Relaxed crystal structures

Y2Ti3O9 (Pnma), relaxed in r2SCAN:
{"group": "Pbnm", "cell": {"a": 5.248, "b": 5.348, "c": 23.803}, "sites": [["Y", "8d", 0.9895, 0.0486, 0.0899], ["Ti", "4b", 0.5, 0, 0], ["Ti", "8d", 0.4954, 0.0137, 0.1763], ["O", "8d", 0.6969, 0.3008, 0.0194], ["O", "8d", 0.0963, 0.4707, 0.0772], ["O", "8d", 0.7204, 0.2784, 0.1464], ["O", "8d", 0.2897, 0.7139, 0.1689], ["O", "4c", 0.932, 0.5223, 0.25]]}

La2Ti3O9 (Imma), relaxed in r2SCAN:
{"group": "Imma", "cell": {"a": 5.416, "b": 24.036, "c": 5.437}, "sites": [["La", "8h", 0, 0.09, 0.4992], ["Ti", "4a", 0, 0, 0], ["Ti", "8h", 0, 0.1757, 0.0028], ["O", "8g", 0.25, 0.9895, 0.25], ["O", "8h", 0, 0.0796, 0.0505], ["O", "8g", 0.25, 0.1635, 0.25], ["O", "8g", 0.25, 0.1532, 0.75], ["O", "4e", 0, 0.25, 0.968]]}

La2Ti3O9 (I4/mcm), relaxed in r2SCAN:
{"group": "I4/mcm", "cell": {"a": 5.381, "c": 24.316}, "sites": [["La", "8g", 0, 0.5, 0.0901], ["Ti", "4c", 0, 0, 0], ["Ti", "8f", 0, 0, 0.1761], ["O", "4a", 0, 0, 0.25], ["O", "8f", 0, 0, 0.0792], ["O", "8h", 0.1887, 0.6887, 0], ["O", "16l", 0.2464, 0.7464, 0.342]]}

Ac2Ti3O9 (I4/mcm), relaxed in r2SCAN:
{"group": "I4/mcm", "cell": {"a": 5.44, "c": 24.799}, "sites": [["Ac", "8g", 0, 0.5, 0.0899], ["Ti", "4c", 0, 0, 0], ["Ti", "8f", 0, 0, 0.1778], ["O", "4a", 0, 0, 0.25], ["O", "8f", 0, 0, 0.0786], ["O", "8h", 0.2038, 0.7038, 0], ["O", "16l", 0.2482, 0.7482, 0.3398]]}

La2Hf3O9 (C2/c), relaxed in r2SCAN:
{"group": "C2/c", "cell": {"a": 25.899, "b": 5.669, "c": 5.644, "beta": 102.69}, "sites": [["La", "8f", 0.1595, 0.2387, 0.4037], ["Hf", "4c", 0.25, 0.25, 0], ["Hf", "8f", 0.0763, 0.2525, 0.8235], ["O", "4e", 0, 0.7071, 0.25], ["O", "8f", 0.0901, 0.0076, 0.5804], ["O", "8f", 0.103, 0.4976, 0.103], ["O", "8f", 0.1702, 0.1885, 0.9293], ["O", "8f", 0.2393, 0.4333, 0.6721]]}
